Relaxed structures from a DFT study of CO2 adsorbed on bare Ge(100), with buckled dimers (p(2×2))

They can include metastable forms and reference structures, such as a clean host or a free molecule. Learned potentials proposed many of the starting structures, and made any amorphous part.

A slab (CGe56H16O2), relaxed in r2SCAN+rVV10 with the first 32 atoms held:
75
Lattice="11.3135 0 0 0 11.3135 0 0 0 27" pbc="T T F"
H 3.683 0.842 5.007
H 9.322 0.855 5
H 4.815 1.974 5.007
H 10.459 1.992 5
H 0.855 3.665 5
H 6.498 3.683 5.007
H 1.992 4.802 5
H 7.63 4.815 5.007
H 3.665 6.511 5
H 9.34 6.498 5.007
H 4.802 7.649 5
H 10.472 7.63 5.007
H 0.842 9.34 5.007
H 6.511 9.322 5
H 1.974 10.472 5.007
H 7.649 10.459 5
Ge 2.828 0 5.938
Ge 8.485 0 5.938
Ge 0 2.828 5.938
Ge 5.657 2.828 5.938
Ge 2.828 5.657 5.938
Ge 8.485 5.657 5.938
Ge 0 8.485 5.938
Ge 5.657 8.485 5.938
Ge 1.414 1.414 7.353
Ge 7.071 1.414 7.353
Ge 4.243 4.243 7.353
Ge 9.899 4.243 7.353
Ge 1.414 7.071 7.353
Ge 7.071 7.071 7.353
Ge 4.243 9.899 7.353
Ge 9.899 9.899 7.353
Ge 11.303 0.008 8.759
Ge 8.53 2.781 8.759
Ge 2.782 2.877 8.759
Ge 0.009 5.65 8.76
Ge 5.649 5.663 8.762
Ge 2.874 8.438 8.759
Ge 8.439 8.533 8.759
Ge 5.663 11.308 8.762
Ge 4.218 1.443 10.08
Ge 7.093 4.214 10.081
Ge 9.878 7.096 10.076
Ge 1.433 9.874 10.075
Ge 9.921 1.392 10.264
Ge 1.391 4.266 10.264
Ge 4.264 7.047 10.264
Ge 7.048 9.924 10.263
Ge 2.821 0.002 11.454
Ge 5.656 2.828 11.478
Ge 8.489 5.657 11.456
Ge -0.001 8.485 11.468
Ge 8.483 0.003 11.724
Ge -0.001 2.83 11.721
Ge 2.829 5.656 11.725
Ge 5.656 8.486 11.717
Ge 7.225 7.092 13.04
Ge 4.085 9.881 13.036
Ge 1.568 1.445 13.055
Ge 7.106 1.569 13.071
Ge 4.207 4.089 13.071
Ge 9.744 4.215 13.056
Ge 1.448 7.226 13.062
Ge 9.864 9.747 13.06
Ge 4.967 0.694 13.85
Ge 10.621 6.351 13.84
Ge 0.691 10.622 13.838
Ge 6.346 4.965 13.85
Ge 3.264 2.383 14.681
Ge 8.047 3.276 14.681
Ge 8.923 8.036 14.658
Ge 2.389 8.94 14.659
O 5.498 7.427 16.241
C 5.673 8.575 16.243
O 5.848 9.723 16.25

A slab (CGe56H16O2), relaxed in r2SCAN+rVV10 with the first 32 atoms held:
75
Lattice="11.3135 0 0 0 11.3135 0 0 0 27" pbc="T T F"
H 3.683 0.842 5.007
H 9.322 0.855 5
H 4.815 1.974 5.007
H 10.459 1.992 5
H 0.855 3.665 5
H 6.498 3.683 5.007
H 1.992 4.802 5
H 7.63 4.815 5.007
H 3.665 6.511 5
H 9.34 6.498 5.007
H 4.802 7.649 5
H 10.472 7.63 5.007
H 0.842 9.34 5.007
H 6.511 9.322 5
H 1.974 10.472 5.007
H 7.649 10.459 5
Ge 2.828 0 5.938
Ge 8.485 0 5.938
Ge 0 2.828 5.938
Ge 5.657 2.828 5.938
Ge 2.828 5.657 5.938
Ge 8.485 5.657 5.938
Ge 0 8.485 5.938
Ge 5.657 8.485 5.938
Ge 1.414 1.414 7.353
Ge 7.071 1.414 7.353
Ge 4.243 4.243 7.353
Ge 9.899 4.243 7.353
Ge 1.414 7.071 7.353
Ge 7.071 7.071 7.353
Ge 4.243 9.899 7.353
Ge 9.899 9.899 7.353
Ge 11.306 0.009 8.759
Ge 8.533 2.782 8.759
Ge 2.781 2.874 8.759
Ge 0.005 5.65 8.762
Ge 5.651 5.664 8.762
Ge 2.876 8.439 8.759
Ge 8.437 8.531 8.76
Ge 5.664 11.303 8.759
Ge 4.216 1.433 10.075
Ge 7.099 4.218 10.081
Ge 9.869 7.093 10.081
Ge 1.438 9.878 10.075
Ge 9.922 1.392 10.264
Ge 1.39 4.264 10.263
Ge 4.267 7.049 10.263
Ge 7.048 9.922 10.265
Ge 2.827 -0.001 11.468
Ge 5.657 2.821 11.455
Ge 8.483 5.656 11.479
Ge 11.312 8.489 11.456
Ge 8.485 0 11.722
Ge 11.311 2.83 11.725
Ge 2.828 5.657 11.717
Ge 5.658 8.484 11.724
Ge 4.224 4.087 13.036
Ge 1.435 7.226 13.039
Ge 1.568 1.45 13.061
Ge 7.101 1.569 13.056
Ge 9.745 4.207 13.071
Ge 7.225 7.108 13.071
Ge 9.871 9.746 13.056
Ge 4.089 9.865 13.06
Ge 4.964 0.692 13.838
Ge 10.621 6.347 13.849
Ge 0.694 10.623 13.84
Ge 6.35 4.968 13.85
Ge 3.281 2.39 14.659
Ge 8.038 3.266 14.681
Ge 8.933 8.049 14.681
Ge 2.378 8.924 14.659
O 1.722 5.481 16.245
C 2.87 5.655 16.246
O 4.018 5.829 16.252

A slab (CGe56H16O2), relaxed in r2SCAN+rVV10 with the first 32 atoms held:
75
Lattice="11.3135 0 0 0 11.3135 0 0 0 27" pbc="T T F"
H 3.683 0.842 5.007
H 9.322 0.855 5
H 4.815 1.974 5.007
H 10.459 1.992 5
H 0.855 3.665 5
H 6.498 3.683 5.007
H 1.992 4.802 5
H 7.63 4.815 5.007
H 3.665 6.511 5
H 9.34 6.498 5.007
H 4.802 7.649 5
H 10.472 7.63 5.007
H 0.842 9.34 5.007
H 6.511 9.322 5
H 1.974 10.472 5.007
H 7.649 10.459 5
Ge 2.828 0 5.938
Ge 8.485 0 5.938
Ge 0 2.828 5.938
Ge 5.657 2.828 5.938
Ge 2.828 5.657 5.938
Ge 8.485 5.657 5.938
Ge 0 8.485 5.938
Ge 5.657 8.485 5.938
Ge 1.414 1.414 7.353
Ge 7.071 1.414 7.353
Ge 4.243 4.243 7.353
Ge 9.899 4.243 7.353
Ge 1.414 7.071 7.353
Ge 7.071 7.071 7.353
Ge 4.243 9.899 7.353
Ge 9.899 9.899 7.353
Ge 11.306 0.005 8.762
Ge 8.531 2.781 8.759
Ge 2.782 2.876 8.759
Ge 0.007 5.651 8.762
Ge 5.647 5.665 8.76
Ge 2.874 8.437 8.759
Ge 8.439 8.533 8.76
Ge 5.667 11.306 8.759
Ge 4.223 1.44 10.074
Ge 7.092 4.218 10.076
Ge 9.876 7.1 10.081
Ge 1.438 9.87 10.08
Ge 9.921 1.39 10.263
Ge 1.392 4.267 10.263
Ge 4.265 7.048 10.264
Ge 7.048 9.922 10.264
Ge 2.835 -0.001 11.454
Ge 5.656 2.829 11.468
Ge 8.48 5.658 11.456
Ge 0 8.486 11.478
Ge -0.001 2.828 11.716
Ge 2.826 5.659 11.724
Ge 5.656 8.485 11.721
Ge 8.486 11.312 11.724
Ge 1.57 1.434 13.035
Ge 9.744 4.222 13.039
Ge 7.104 1.567 13.06
Ge 4.207 4.088 13.061
Ge 7.224 7.1 13.055
Ge 1.449 7.225 13.07
Ge 9.863 9.746 13.07
Ge 4.087 9.87 13.055
Ge 4.964 0.692 13.838
Ge 6.346 4.964 13.839
Ge 10.623 6.35 13.85
Ge 0.688 10.621 13.849
Ge 3.265 2.375 14.659
Ge 8.044 3.279 14.658
Ge 8.921 8.039 14.679
Ge 2.39 8.932 14.681
O 11.101 1.582 16.238
C 11.278 2.73 16.241
O 0.142 3.877 16.25
